Relaxed point defects in CuLi7Ga8Te16 (P-4)

Each is one defect in a periodic cell, named by the atoms that it adds and removes. Nearby atoms may have rearranged, and its site needn't be the most stable one. Unless it was free, the lattice is the bulk crystal's, which may come from another functional.

One interstitial H atom (Cu2Ga16HLi14Te32, charge +1), loosely relaxed in r2SCAN:
65
Lattice="-8.906 -8.906 0 8.906 -8.906 0 0 -8.906 11.9308" pbc="T T T"
Ga -0.008 -13.284 0.014
Li 4.429 -13.347 0.007
Cu -0.007 -8.908 0.017
Ga -0.021 -4.625 0.092
Cu 0.016 -17.394 0.251
Te -6.666 -8.963 1.426
Te 2.21 -8.958 1.414
Te -2.201 -8.826 1.446
Te 6.67 -8.835 1.447
Te -2.176 -13.41 1.482
Te 2.15 -13.272 1.495
Te -2.191 -4.524 1.513
Te 2.163 -4.381 1.485
Ga -2.192 -15.558 2.977
Li 2.217 -15.579 2.961
Ga -6.747 -11.117 2.973
Li -2.253 -11.113 2.959
Ga 2.197 -11.101 2.963
Li 6.654 -11.122 2.98
Ga -2.217 -6.695 3.006
Li 2.197 -6.694 2.953
Te -4.392 -15.532 4.423
Te -4.562 -11.188 4.435
Te 0.023 -19.949 4.472
Te -0.05 -15.625 4.476
Te 4.508 -15.498 4.472
Te 4.356 -11.169 4.464
Te 0.04 -11.038 4.453
Te -0.059 -6.718 4.491
Li 4.426 -17.8 5.929
Ga -4.498 -13.366 5.912
Li 0.004 -13.321 5.937
Ga 0.005 -8.893 5.95
Li -0.026 -22.235 5.968
Li -4.468 -17.791 5.96
Ga -0.011 -17.785 5.963
Ga 4.438 -13.326 5.976
Te -2.173 -17.848 7.443
Te 2.155 -17.741 7.441
Te -2.316 -13.291 7.403
Te -2.177 -8.932 7.428
Te -6.633 -13.423 7.451
Te 2.262 -13.413 7.483
Te 6.606 -13.251 7.474
Te 2.149 -8.824 7.46
Ga -2.379 -11.111 8.829
Li 2.201 -20.024 8.932
Li -2.257 -15.572 8.938
Ga 2.201 -15.604 8.95
Li 6.645 -15.563 8.934
Li 2.331 -11.081 8.932
Ga -2.197 -19.987 8.958
Ga -6.693 -15.58 8.956
Te -0.104 -11.409 10.293
Te 4.492 -19.964 10.444
Te -4.532 -15.614 10.439
Te 4.369 -15.617 10.425
Te 0.032 -24.397 10.456
Te -0.05 -19.982 10.492
Te -4.348 -19.943 10.458
Te 0.032 -15.651 10.472
H -0.35 -10.078 11.445
Li -4.458 -22.244 11.917
Ga -4.415 -17.772 11.914
Ga 4.437 -17.771 11.896

One interstitial H atom (Cu2Ga16HLi14Te32, charge -1), loosely relaxed in r2SCAN:
65
Lattice="-8.906 -8.906 0 8.906 -8.906 0 0 -8.906 11.9308" pbc="T T T"
Ga -0.037 -13.363 0.022
Cu -0.001 -8.926 0.014
Ga 4.43 -8.896 0.032
Cu 8.872 -8.917 0.029
Te -6.71 -8.943 1.423
Te -2.24 -8.946 1.362
Te -2.211 -4.603 1.402
Te -2.205 -13.477 1.494
Te 2.141 -13.295 1.494
Te 2.173 -8.975 1.457
Te 6.686 -8.906 1.47
Te 2.131 -4.365 1.49
Ga -2.241 -6.803 2.872
Ga -2.196 -15.649 2.992
Li 2.193 -15.57 3.001
Li 6.622 -11.282 3.038
Li -2.271 -11.174 2.965
Ga -6.695 -11.09 2.958
Ga 2.146 -11.134 2.985
Li 2.205 -6.68 2.966
Te 0.069 -19.882 4.447
Te 4.559 -15.471 4.413
H 6.858 -13.064 4.398
Te -0.101 -6.789 4.424
Te -0.074 -15.576 4.536
Te -4.393 -15.5 4.463
Te -4.548 -11.152 4.484
Te -0.007 -11.12 4.492
Te 4.289 -11.016 4.487
Ga 5.513 -13.202 5.278
Li 8.714 -13.333 5.843
Ga -0.044 -8.926 5.937
Ga 0.041 -17.762 5.983
Li 4.385 -17.731 5.99
Ga -4.488 -13.336 5.979
Li -4.505 -17.715 6.051
Li 0.076 -13.328 6.158
Te -2.155 -17.877 7.442
Te -6.719 -13.483 7.384
Te 2.448 -13.549 7.377
Te -2.203 -8.968 7.447
Te 2.133 -17.782 7.532
Te -2.328 -13.271 7.495
Te 2.082 -8.903 7.48
Te 6.663 -13.327 7.646
Li 2.131 -11.33 8.842
Li 2.183 -20.119 8.931
Ga -6.765 -15.628 8.932
Ga 2.13 -15.524 8.927
Ga -2.206 -19.999 8.979
Li 6.611 -15.66 9.04
Li -2.239 -15.596 8.963
Ga -2.238 -11.102 8.983
Te -4.441 -19.967 10.372
Te 4.49 -19.961 10.446
Te -4.575 -15.655 10.392
Te 0.026 -24.516 10.523
Te -0.058 -20.031 10.519
Te 4.302 -15.672 10.469
Te 0.021 -15.627 10.522
Te -0.07 -11.108 10.496
Li 4.396 -22.274 11.876
Ga -4.494 -17.827 11.873
Ga -0.029 -13.368 11.905
Li 4.411 -13.349 11.895

One interstitial H atom (Cu2Ga16HLi14Te32, atomic moments summing to 0.6 μB), relaxed in r2SCAN:
65
Lattice="-8.906 -8.906 0 8.906 -8.906 0 0 -8.906 11.9308" pbc="T T T"
Ga -0.004 -13.285 0.002
Li 4.435 -13.338 0.008
Cu -0.007 -8.937 0.033
Cu -0.012 -17.431 0.199
Te 2.22 -8.966 1.418
Te -6.683 -8.927 1.44
Te -2.206 -8.846 1.449
Te -2.174 -13.42 1.486
Te 2.155 -13.273 1.498
Te 6.684 -8.799 1.494
Te -2.165 -4.543 1.482
Te 2.142 -4.385 1.468
Ga -6.753 -11.107 2.942
Li 2.2 -6.687 2.943
Ga -2.241 -15.556 3.012
Li 2.217 -15.565 2.982
Li -2.256 -11.136 2.97
Ga 2.209 -11.104 2.968
Li 6.657 -11.134 2.951
Ga -2.208 -6.699 2.987
Te -4.582 -11.189 4.431
Te 0.022 -19.952 4.462
Te -0.063 -15.62 4.483
Te -4.437 -15.511 4.464
Te 4.528 -15.515 4.47
Te 4.371 -11.176 4.465
Te 0.049 -11.042 4.464
Te -0.053 -6.723 4.483
Ga -4.558 -13.348 5.946
Li -4.453 -8.904 5.931
Ga -0.004 -17.786 5.953
Li -0.027 -13.326 5.968
Ga 4.426 -13.346 5.982
Li 8.859 -13.333 5.966
Ga 0 -8.891 5.961
Li 4.431 -8.887 5.954
Te -2.17 -17.859 7.433
Te 2.17 -17.739 7.426
Te -2.364 -13.304 7.4
Te -6.686 -13.387 7.5
Te 2.254 -13.419 7.488
Te 6.601 -13.26 7.49
Te -2.163 -8.974 7.454
Te 2.153 -8.806 7.464
Li -2.252 -15.578 8.931
Li 6.65 -15.581 8.942
Ga -2.258 -11.166 8.888
Li 2.34 -11.093 8.907
Ga -2.184 -19.989 8.968
Li 2.236 -19.988 8.973
Ga -6.717 -15.566 8.977
Ga 2.187 -15.614 8.961
Te -0.01 -11.498 10.246
Te -4.534 -15.616 10.44
Te 4.364 -15.627 10.434
Te 0.024 -24.403 10.484
Te -0.036 -19.966 10.5
Te 4.55 -19.954 10.452
Te -4.35 -19.941 10.456
Te 0.026 -15.727 10.48
H -0.419 -9.75 11.22
Li -4.462 -22.242 11.926
Ga -4.438 -17.774 11.929
Ga 4.476 -17.777 11.926
Ga -0.017 -13.532 11.929
